Relaxed crystal structures

Ba2MgReO6 (Fm-3m), relaxed in r2SCAN:
{"group": "Fm-3m", "cell": {"a": 8.083}, "sites": [["Ba", "8c", 0.25, 0.25, 0.25], ["Mg", "4a", 0, 0, 0], ["Re", "4b", 0.5, 0.5, 0.5], ["O", "24e", 0.2616, 0, 0]]}

MgPtRh2O6 (Cmmm), relaxed in r2SCAN:
{"group": "Cmmm", "cell": {"a": 7.12, "b": 9.949, "c": 3.115}, "sites": [["Pt", "2a", 0, 0, 0], ["Mg", "2b", 0.5, 0, 0], ["Rh", "4f", 0.25, 0.25, 0.5], ["O", "4j", 0, 0.3486, 0.5], ["O", "8p", 0.2, 0.1315, 0]]}

MgPtIr2O6 (Cmmm), relaxed in r2SCAN:
{"group": "Cmmm", "cell": {"a": 7.104, "b": 9.943, "c": 3.182}, "sites": [["Pt", "2a", 0, 0, 0], ["Mg", "2b", 0.5, 0, 0], ["Ir", "4f", 0.25, 0.25, 0.5], ["O", "4j", 0, 0.349, 0.5], ["O", "8p", 0.2035, 0.1327, 0]]}

AgBi2MgO6 (R3), relaxed in r2SCAN:
{"group": "R3", "cell": {"a": 5.686, "c": 14.63}, "sites": [["Ag", "3a", 0, 0, 0.362], ["Mg", "3a", 0, 0, 0.624], ["Bi", "3a", 0, 0, 0.1313], ["Bi", "3a", 0, 0, 0.8336], ["O", "9b", 0.3284, -0.002, 0.2264], ["O", "9b", 0.7104, 0.9662, 0.7304]]}

CaMgNb2O6 (R3), relaxed in r2SCAN:
{"group": "R3", "cell": {"a": 5.388, "c": 14.163}, "sites": [["Nb", "3a", 0, 0, 0], ["Nb", "3a", 0, 0, 0.4956], ["Ca", "3a", 0, 0, 0.275], ["Mg", "3a", 0, 0, 0.7914], ["O", "9b", 0.0358, 0.343, 0.0728], ["O", "9b", 0.6499, 0.9154, 0.5691]]}

CaMgTa2O6 (R3), relaxed in r2SCAN:
{"group": "R3", "cell": {"a": 5.386, "c": 14.121}, "sites": [["Ta", "3a", 0, 0, 0], ["Ta", "3a", 0, 0, 0.4959], ["Ca", "3a", 0, 0, 0.2754], ["Mg", "3a", 0, 0, 0.7917], ["O", "9b", 0.0371, 0.3421, 0.0742], ["O", "9b", 0.65, 0.9139, 0.5702]]}

BaMgTa2O6 (R3), relaxed in r2SCAN:
{"group": "R3", "cell": {"a": 5.543, "c": 14.326}, "sites": [["Ta", "3a", 0, 0, 0], ["Ta", "3a", 0, 0, 0.495], ["Ba", "3a", 0, 0, 0.2534], ["Mg", "3a", 0, 0, 0.7945], ["O", "9b", 0.0531, 0.3289, 0.081], ["O", "9b", 0.654, 0.8631, 0.5731]]}

BaMgTa2O6 (Fm-3m), relaxed in r2SCAN:
{"group": "Fm-3m", "cell": {"a": 8.07}, "sites": [["Ba", "4a", 0, 0, 0], ["Mg", "4b", 0.5, 0.5, 0.5], ["Ta", "8c", 0.25, 0.25, 0.25], ["O", "24d", 0, 0.25, 0.25]]}

BaMgTa2O6 (R3), relaxed in PBEsol:
{"group": "R3", "cell": {"a": 5.53, "c": 14.245}, "sites": [["Ta", "3a", 0, 0, 0], ["Ta", "3a", 0, 0, 0.4949], ["Ba", "3a", 0, 0, 0.2533], ["Mg", "3a", 0, 0, 0.7938], ["O", "9b", 0.0579, 0.3293, 0.081], ["O", "9b", 0.6546, 0.8637, 0.5737]]}

PbMgTa2O6 (R3), relaxed in PBEsol:
{"group": "R3", "cell": {"a": 5.351, "c": 14.868}, "sites": [["Ta", "3a", 0, 0, 0], ["Ta", "3a", 0, 0, 0.4952], ["Pb", "3a", 0, 0, 0.2537], ["Mg", "3a", 0, 0, 0.7958], ["O", "9b", 0.0465, 0.3293, 0.0817], ["O", "9b", 0.6557, 0.8631, 0.5744]]}

TlMgTa2O6 (R3), relaxed in r2SCAN:
{"group": "R3", "cell": {"a": 5.481, "c": 14.251}, "sites": [["Ta", "3a", 0, 0, 0], ["Ta", "3a", 0, 0, 0.4941], ["Tl", "3a", 0, 0, 0.2514], ["Mg", "3a", 0, 0, 0.7925], ["O", "9b", 0.0445, 0.3276, 0.0779], ["O", "9b", 0.6546, 0.8573, 0.5706]]}

Ac2MgAuO6 (C2/m), relaxed in r2SCAN:
{"group": "C2/m", "cell": {"a": 10.142, "b": 5.608, "c": 5.734, "beta": 123.51}, "sites": [["Mg", "2a", 0, 0, 0], ["Au", "2d", 0, 0.5, 0.5], ["Ac", "4i", 0.2481, 0, 0.7404], ["O", "4i", 0.235, 0, 0.1566], ["O", "8j", 0.0465, 0.2519, 0.3013]]}

BaMgTa2O6 (Fm-3m), relaxed in PBEsol:
{"group": "Fm-3m", "cell": {"a": 8.042}, "sites": [["Ba", "4a", 0, 0, 0], ["Mg", "4b", 0.5, 0.5, 0.5], ["Ta", "8c", 0.25, 0.25, 0.25], ["O", "24d", 0, 0.25, 0.25]]}
